Relaxed crystal structures

Cu11V6O26 (P-1), relaxed in r2SCAN+U:
{"group": "P-1", "cell": {"a": 8.054, "b": 8.151, "c": 8.246, "alpha": 106.26, "beta": 107.31, "gamma": 91.07}, "sites": [["Cu", "1a", 0, 0, 0], ["Cu", "2i", 0.1312, 0.788, 0.2556], ["Cu", "2i", 0.142, 0.3725, 0.1445], ["Cu", "2i", 0.2763, 0.5823, 0.5086], ["Cu", "2i", 0.2808, 0.162, 0.857], ["Cu", "2i", 0.4976, 0.2947, 0.6623], ["V", "2i", 0.0777, 0.1893, 0.4378], ["V", "2i", 0.2666, 0.5885, 0.9355], ["V", "2i", 0.4326, 0.0955, 0.2461], ["O", "2i", 0.0229, 1.0023, 0.2492], ["O", "2i", 0.0896, 0.7863, 0.4789], ["O", "2i", 0.1126, 0.3644, 0.3693], ["O", "2i", 0.1148, 0.7273, 0.9919], ["O", "2i", 0.182, 0.38, 0.9268], ["O", "2i", 0.2406, 0.1232, 0.0742], ["O", "2i", 0.2595, 0.183, 0.6091], ["O", "2i", 0.266, 0.5974, 0.2786], ["O", "2i", 0.2816, 0.5718, 0.7354], ["O", "2i", 0.3758, 0.9473, 0.3249], ["O", "2i", 0.3931, 0.9577, 0.8194], ["O", "2i", 0.4676, 0.6666, 0.0867], ["O", "2i", 0.4888, 0.2903, 0.4217]]}

Cu6FeO8 (Fm-3m), relaxed in r2SCAN+U:
{"group": "Fm-3m", "cell": {"a": 9.059}, "sites": [["Cu", "24d", 0, 0.25, 0.25], ["Fe", "4a", 0, 0, 0], ["O", "32f", 0.1388, 0.1388, 0.1388]]}

CuGaO2 (R-3m), relaxed in r2SCAN+U:
{"group": "R-3m", "cell": {"a": 2.964, "c": 17.224}, "sites": [["Cu", "3a", 0, 0, 0], ["Ga", "3b", 0, 0, 0.5], ["O", "6c", 0, 0, 0.1082]]}

CuRhO2 (R-3m), relaxed in r2SCAN+U:
{"group": "R-3m", "cell": {"a": 3.08, "c": 17.14}, "sites": [["Cu", "3a", 0, 0, 0], ["Rh", "3b", 0, 0, 0.5], ["O", "6c", 0, 0, 0.1077]]}
